Relaxed structures from a DFT study of the Au vacancy on Al-terminated fluorite AuAl2(111)

They can include metastable forms and reference structures, such as a clean host or a free molecule. Learned potentials proposed many of the starting structures, and made any amorphous part.

A slab (Al54Au26), relaxed in r2SCAN with the first 27 atoms held:
80
Lattice="6.3768 -11.0449 0 6.3768 11.0449 0 0 0 24" pbc="T T F"
Al 4.251 -7.363 6.5
Al 2.126 -3.682 6.5
Al 6.377 -3.682 6.5
Al 0 0 6.5
Al 4.251 0 6.5
Al 8.502 0 6.5
Al 2.126 3.682 6.5
Al 6.377 3.682 6.5
Al 4.251 7.363 6.5
Au 6.377 -8.591 7.368
Au 4.251 -4.909 7.368
Au 8.502 -4.909 7.368
Au 2.126 -1.227 7.368
Au 6.377 -1.227 7.368
Au 10.628 -1.227 7.368
Au 4.251 2.454 7.368
Au 8.502 2.454 7.368
Au 6.377 6.136 7.368
Al 6.377 -6.136 8.236
Al 4.251 -2.454 8.236
Al 8.502 -2.454 8.236
Al 2.126 1.227 8.236
Al 6.377 1.227 8.236
Al 10.628 1.227 8.236
Al 4.251 4.909 8.236
Al 8.502 4.909 8.236
Al 6.377 8.591 8.236
Al 6.375 -8.598 9.945
Al 4.263 -4.921 9.946
Al 8.509 -4.912 9.927
Al 2.116 -1.222 9.934
Al 6.393 -1.232 9.946
Al 10.633 -1.222 9.945
Al 4.242 2.445 9.947
Al 6.38 6.149 9.947
Al 8.506 2.452 9.961
Au 6.387 -6.14 10.842
Au 4.256 -2.457 10.82
Au 8.511 -2.461 10.842
Au 2.104 1.212 10.849
Au 10.64 1.22 10.85
Au 4.256 4.906 10.846
Au 6.379 8.617 10.849
Au 6.371 1.213 10.872
Au 8.512 4.921 10.872
Al 2.131 -3.647 11.647
Al 4.224 -0.022 11.647
Al 4.268 -7.379 11.714
Al 6.366 -3.675 11.676
Al 8.524 -0.006 11.714
Al 2.13 3.659 11.694
Al 6.378 3.681 11.704
Al 4.272 7.371 11.694
Al 0.005 -0.003 11.85
Al 6.392 -6.158 13.451
Al 8.529 -2.456 13.451
Al 4.22 -2.436 13.462
Al 2.141 1.198 13.463
Al 6.449 1.243 13.483
Al 10.705 1.183 13.484
Al 8.525 4.838 13.483
Al 4.279 4.893 13.469
Al 6.41 8.593 13.463
Au 4.309 0.021 14.207
Au 8.513 7.304 14.206
Au 4.281 -7.399 14.309
Au 6.392 -3.69 14.254
Au 8.549 -0.008 14.309
Au 2.143 3.682 14.28
Au 6.404 3.666 14.312
Au 4.261 7.349 14.281
Al 0.108 -0.062 14.598
Al 4.281 -4.929 14.91
Al 8.515 -4.915 14.943
Al 6.409 -1.242 14.911
Al 6.414 -8.556 15.047
Al 10.617 -1.277 15.049
Al 8.546 2.43 15.008
Al 4.258 2.461 14.953
Al 6.375 6.127 14.954

A slab (Al54Au26), relaxed in r2SCAN with the first 27 atoms held:
80
Lattice="6.3768 -11.0449 0 6.3768 11.0449 0 0 0 24" pbc="T T F"
Al 4.251 -7.363 6.5
Al 2.126 -3.682 6.5
Al 6.377 -3.682 6.5
Al 0 0 6.5
Al 4.251 0 6.5
Al 8.502 0 6.5
Al 2.126 3.682 6.5
Al 6.377 3.682 6.5
Al 4.251 7.363 6.5
Au 6.377 -8.591 7.368
Au 4.251 -4.909 7.368
Au 8.502 -4.909 7.368
Au 2.126 -1.227 7.368
Au 6.377 -1.227 7.368
Au 10.628 -1.227 7.368
Au 4.251 2.454 7.368
Au 8.502 2.454 7.368
Au 6.377 6.136 7.368
Al 6.377 -6.136 8.236
Al 4.251 -2.454 8.236
Al 8.502 -2.454 8.236
Al 2.126 1.227 8.236
Al 6.377 1.227 8.236
Al 10.628 1.227 8.236
Al 4.251 4.909 8.236
Al 8.502 4.909 8.236
Al 6.377 8.591 8.236
Al 6.367 -8.611 9.942
Al 8.496 -4.9 9.942
Al 2.103 -1.224 9.942
Al 6.381 -1.236 9.941
Al 10.637 -1.221 9.928
Al 4.229 2.442 9.935
Al 8.533 2.439 9.949
Al 6.378 6.171 9.95
Al 4.247 -4.911 9.964
Au 8.507 -2.451 10.839
Au 6.376 1.226 10.817
Au 4.249 4.91 10.817
Au 6.384 -6.149 10.86
Au 4.243 -2.44 10.859
Au 2.096 1.211 10.855
Au 10.652 1.207 10.885
Au 8.488 4.901 10.868
Au 6.371 8.623 10.886
Al 6.345 3.664 11.634
Al 6.381 -3.678 11.698
Al 4.244 0.034 11.657
Al 8.486 0.012 11.696
Al 2.151 3.659 11.658
Al 10.625 3.665 11.723
Al 4.253 7.344 11.696
Al 8.486 7.371 11.722
Al 0.014 0.01 11.915
Al 8.488 -2.461 13.448
Al 6.338 1.244 13.446
Al 4.245 4.87 13.447
Al 6.324 -6.11 13.46
Al 4.245 -2.509 13.459
Al 2.131 1.233 13.489
Al 10.678 1.209 13.506
Al 8.544 4.935 13.475
Al 6.384 8.647 13.506
Au 8.466 -7.339 14.211
Au 4.252 -0.04 14.211
Au 6.401 3.698 14.196
Au 6.365 -3.686 14.298
Au 10.626 -3.68 14.275
Au 8.501 0.001 14.275
Au 10.623 3.681 14.321
Au 8.498 7.363 14.32
Al 0.005 0.006 14.776
Al 8.501 -4.9 14.945
Al 6.382 -1.229 14.946
Al 8.501 2.442 14.913
Al 6.364 6.144 14.911
Al 6.376 -8.477 15.089
Al 4.249 -4.908 15.051
Al 2.222 -1.281 15.088
Al 10.525 -1.284 15.055

A slab (Al54Au26), relaxed in r2SCAN with the first 27 atoms held:
80
Lattice="6.3768 -11.0449 0 6.3768 11.0449 0 0 0 24" pbc="T T F"
Al 4.251 -7.363 6.5
Al 2.126 -3.682 6.5
Al 6.377 -3.682 6.5
Al 0 0 6.5
Al 4.251 0 6.5
Al 8.502 0 6.5
Al 2.126 3.682 6.5
Al 6.377 3.682 6.5
Al 4.251 7.363 6.5
Au 6.377 -8.591 7.368
Au 4.251 -4.909 7.368
Au 8.502 -4.909 7.368
Au 2.126 -1.227 7.368
Au 6.377 -1.227 7.368
Au 10.628 -1.227 7.368
Au 4.251 2.454 7.368
Au 8.502 2.454 7.368
Au 6.377 6.136 7.368
Al 6.377 -6.136 8.236
Al 4.251 -2.454 8.236
Al 8.502 -2.454 8.236
Al 2.126 1.227 8.236
Al 6.377 1.227 8.236
Al 10.628 1.227 8.236
Al 4.251 4.909 8.236
Al 8.502 4.909 8.236
Al 6.377 8.591 8.236
Al 6.377 -8.591 9.941
Al 4.258 -4.905 9.933
Al 8.497 -4.905 9.933
Al 2.126 -1.227 9.941
Al 6.377 -1.234 9.933
Al 10.629 -1.227 9.941
Al 4.24 2.448 9.951
Al 8.514 2.448 9.951
Al 6.377 6.151 9.951
Au 6.377 -6.127 10.837
Au 4.26 -2.459 10.837
Au 8.495 -2.459 10.837
Au 6.377 1.226 10.835
Au 4.251 4.91 10.835
Au 8.504 4.91 10.835
Au 2.091 1.207 10.863
Au 10.663 1.207 10.862
Au 6.377 8.632 10.864
Al 4.261 -7.357 11.663
Al 8.493 -7.357 11.663
Al 2.136 -3.676 11.665
Al 6.377 -3.681 11.704
Al 10.618 -3.676 11.665
Al 4.253 -0.011 11.665
Al 8.502 -0.011 11.665
Al 6.377 3.681 11.683
Al 0 0.002 12.033
Al 6.377 -6.104 13.459
Al 4.28 -2.47 13.458
Al 8.475 -2.47 13.458
Al 2.133 1.23 13.451
Al 6.377 1.228 13.454
Al 10.621 1.23 13.451
Al 4.253 4.909 13.455
Al 8.502 4.909 13.455
Al 6.378 8.586 13.454
Au 6.378 -3.681 14.313
Au 4.259 0.004 14.265
Au 8.496 0.004 14.265
Au 2.133 3.685 14.262
Au 6.377 3.682 14.269
Au 10.622 3.685 14.263
Au 4.253 7.356 14.264
Au 8.503 7.356 14.264
Al 6.377 -8.679 14.647
Al 2.054 -1.185 14.657
Al 10.701 -1.185 14.657
Al 4.269 2.464 14.94
Al 8.486 2.464 14.94
Al 6.378 6.117 14.939
Al 4.245 -4.912 14.985
Al 8.51 -4.912 14.985
Al 6.378 -1.22 14.987

A slab (Al54Au26), relaxed in r2SCAN with the first 27 atoms held:
80
Lattice="6.3768 -11.0449 0 6.3768 11.0449 0 0 0 24" pbc="T T F"
Al 4.251 -7.363 6.5
Al 2.126 -3.682 6.5
Al 6.377 -3.682 6.5
Al 0 0 6.5
Al 4.251 0 6.5
Al 8.502 0 6.5
Al 2.126 3.682 6.5
Al 6.377 3.682 6.5
Al 4.251 7.363 6.5
Au 6.377 -8.591 7.368
Au 4.251 -4.909 7.368
Au 8.502 -4.909 7.368
Au 2.126 -1.227 7.368
Au 6.377 -1.227 7.368
Au 10.628 -1.227 7.368
Au 4.251 2.454 7.368
Au 8.502 2.454 7.368
Au 6.377 6.136 7.368
Al 6.377 -6.136 8.236
Al 4.251 -2.454 8.236
Al 8.502 -2.454 8.236
Al 2.126 1.227 8.236
Al 6.377 1.227 8.236
Al 10.628 1.227 8.236
Al 4.251 4.909 8.236
Al 8.502 4.909 8.236
Al 6.377 8.591 8.236
Al 6.373 -8.602 9.931
Al 4.255 -4.903 9.942
Al 8.49 -4.908 9.935
Al 10.657 -1.229 9.945
Al 4.218 2.439 9.947
Al 8.528 2.446 9.936
Al 6.393 6.169 9.939
Al 2.107 -1.226 9.952
Al 6.383 -1.227 9.956
Au 6.371 -6.14 10.842
Au 6.38 1.249 10.845
Au 10.643 1.213 10.85
Au 4.253 4.91 10.816
Au 8.511 4.911 10.803
Au 4.236 -2.455 10.858
Au 8.515 -2.46 10.865
Au 2.09 1.212 10.904
Au 6.399 8.603 10.9
Al 4.251 0 11.648
Al 6.382 3.721 11.619
Al 6.363 -3.682 11.695
Al 8.517 0.008 11.702
Al 2.142 3.696 11.678
Al 10.615 3.671 11.69
Al 4.271 7.341 11.659
Al 8.507 7.327 11.802
Al 12.724 0.001 11.891
Al 6.355 -6.13 13.44
Al 6.417 1.232 13.445
Al 8.504 4.908 13.398
Al 4.181 -2.463 13.509
Al 8.434 -2.422 13.464
Al 2.071 1.173 13.549
Al 10.665 1.179 13.469
Al 4.277 4.958 13.451
Al 6.279 8.595 13.49
Au 10.543 -3.657 14.229
Au 4.342 0.06 14.224
Au 6.393 3.693 14.187
Au 8.488 -7.358 14.254
Au 6.331 -3.678 14.289
Au 8.492 0.018 14.303
Au 10.627 3.666 14.269
Au 1.977 -1.331 14.521
Al 8.378 7.226 14.565
Al 12.672 0.02 14.842
Al 4.254 2.505 14.846
Al 8.456 -4.912 14.937
Al 8.521 2.472 14.942
Al 4.267 -4.965 15.046
Al 6.378 -1.235 14.978
Al 6.362 -8.471 15.059
Al 10.478 -1.272 15.127

A slab (Al54Au26), relaxed in r2SCAN with the first 27 atoms held:
80
Lattice="6.3768 -11.0449 0 6.3768 11.0449 0 0 0 24" pbc="T T F"
Al 4.251 -7.363 6.5
Al 2.126 -3.682 6.5
Al 6.377 -3.682 6.5
Al 0 0 6.5
Al 4.251 0 6.5
Al 8.502 0 6.5
Al 2.126 3.682 6.5
Al 6.377 3.682 6.5
Al 4.251 7.363 6.5
Au 6.377 -8.591 7.368
Au 4.251 -4.909 7.368
Au 8.502 -4.909 7.368
Au 2.126 -1.227 7.368
Au 6.377 -1.227 7.368
Au 10.628 -1.227 7.368
Au 4.251 2.454 7.368
Au 8.502 2.454 7.368
Au 6.377 6.136 7.368
Al 6.377 -6.136 8.236
Al 4.251 -2.454 8.236
Al 8.502 -2.454 8.236
Al 2.126 1.227 8.236
Al 6.377 1.227 8.236
Al 10.628 1.227 8.236
Al 4.251 4.909 8.236
Al 8.502 4.909 8.236
Al 6.377 8.591 8.236
Al 6.364 -8.589 9.946
Al 4.246 -4.921 9.946
Al 8.507 -4.906 9.932
Al 2.13 -1.225 9.941
Al 6.379 -1.237 9.944
Al 4.244 2.461 9.944
Al 8.5 2.453 9.946
Al 10.65 -1.226 9.973
Al 6.389 6.154 9.973
Au 4.251 -2.481 10.842
Au 8.505 -2.461 10.83
Au 2.102 1.241 10.842
Au 6.369 1.223 10.83
Au 10.632 1.23 10.845
Au 4.247 4.915 10.83
Au 8.507 4.911 10.845
Au 6.371 -6.139 10.852
Au 6.405 8.607 10.903
Al 4.239 -0.007 11.601
Al 8.496 -7.363 11.703
Al 6.374 -3.687 11.703
Al 8.509 -0.002 11.687
Al 6.378 3.689 11.687
Al 10.619 3.677 11.729
Al 4.274 7.376 11.741
Al 12.743 0.009 11.837
Al 8.505 7.349 11.837
Al 8.491 -2.454 13.429
Al 6.394 1.237 13.436
Al 4.245 4.899 13.429
Al 6.353 -6.15 13.458
Al 4.223 -2.492 13.474
Au 1.657 -1.498 13.512
Al 2.079 1.222 13.474
Al 10.662 1.197 13.464
Al 8.493 4.953 13.464
Au 4.271 0.011 14.174
Au 8.492 -7.357 14.301
Au 6.377 -3.694 14.301
Au 10.546 -3.729 14.319
Au 8.491 0.003 14.269
Au 6.374 3.67 14.269
Au 10.609 3.671 14.311
Al 8.449 7.374 14.709
Al 6.359 10.993 14.709
Al 6.375 -1.239 14.92
Al 8.49 2.447 14.937
Al 4.24 2.459 14.92
Al 10.523 -1.316 15.004
Al 6.248 6.09 15.004
Al 6.371 -8.526 15.069
Al 4.304 -4.946 15.069
Al 8.446 -4.941 15.056

A slab (Al54Au26), relaxed in r2SCAN with the first 27 atoms held:
80
Lattice="6.3768 -11.0449 0 6.3768 11.0449 0 0 0 24" pbc="T T F"
Al 4.251 -7.363 6.5
Al 2.126 -3.682 6.5
Al 6.377 -3.682 6.5
Al 0 0 6.5
Al 4.251 0 6.5
Al 8.502 0 6.5
Al 2.126 3.682 6.5
Al 6.377 3.682 6.5
Al 4.251 7.363 6.5
Au 6.377 -8.591 7.368
Au 4.251 -4.909 7.368
Au 8.502 -4.909 7.368
Au 2.126 -1.227 7.368
Au 6.377 -1.227 7.368
Au 10.628 -1.227 7.368
Au 4.251 2.454 7.368
Au 8.502 2.454 7.368
Au 6.377 6.136 7.368
Al 6.377 -6.136 8.236
Al 4.251 -2.454 8.236
Al 8.502 -2.454 8.236
Al 2.126 1.227 8.236
Al 6.377 1.227 8.236
Al 10.628 1.227 8.236
Al 4.251 4.909 8.236
Al 8.502 4.909 8.236
Al 6.377 8.591 8.236
Al 6.377 -8.585 9.946
Al 4.245 -4.918 9.936
Al 8.509 -4.918 9.936
Al 2.112 -1.222 9.926
Al 6.377 -1.23 9.944
Al 10.643 -1.223 9.926
Al 6.378 6.14 9.937
Al 4.244 2.457 9.963
Al 8.51 2.457 9.963
Au 6.377 -6.133 10.849
Au 4.244 -2.461 10.839
Au 8.511 -2.461 10.839
Au 6.377 8.597 10.783
Au 2.097 1.212 10.864
Au 6.377 1.213 10.902
Au 10.658 1.212 10.864
Au 4.253 4.918 10.883
Au 8.502 4.918 10.883
Al 2.124 -3.658 11.708
Al 6.377 -3.659 11.661
Al 10.631 -3.657 11.708
Al 4.218 -0.023 11.66
Al 8.537 -0.023 11.659
Al 2.119 3.662 11.699
Al 6.377 3.688 11.742
Al 10.635 3.661 11.7
Al 6.378 11.016 11.859
Al 6.378 8.59 13.262
Al 6.378 -6.138 13.453
Al 4.163 -2.42 13.478
Al 8.594 -2.42 13.479
Al 2.096 1.178 13.497
Al 10.66 1.178 13.497
Al 6.378 1.285 13.507
Al 4.277 4.907 13.497
Al 8.48 4.907 13.497
Au 6.379 -3.67 14.219
Au 4.262 0.035 14.226
Au 8.495 0.035 14.225
Au 4.261 -7.358 14.283
Au 8.496 -7.358 14.282
Au 4.321 7.373 14.326
Au 8.437 7.373 14.325
Au 6.378 3.688 14.373
Al 6.378 10.871 14.639
Al 6.378 -1.232 14.834
Al 6.378 -8.614 14.95
Al 4.231 -4.881 14.866
Al 8.525 -4.881 14.867
Al 4.222 2.47 14.992
Al 8.534 2.47 14.991
Al 6.379 6.052 15.226
Al 6.38 8.538 15.852
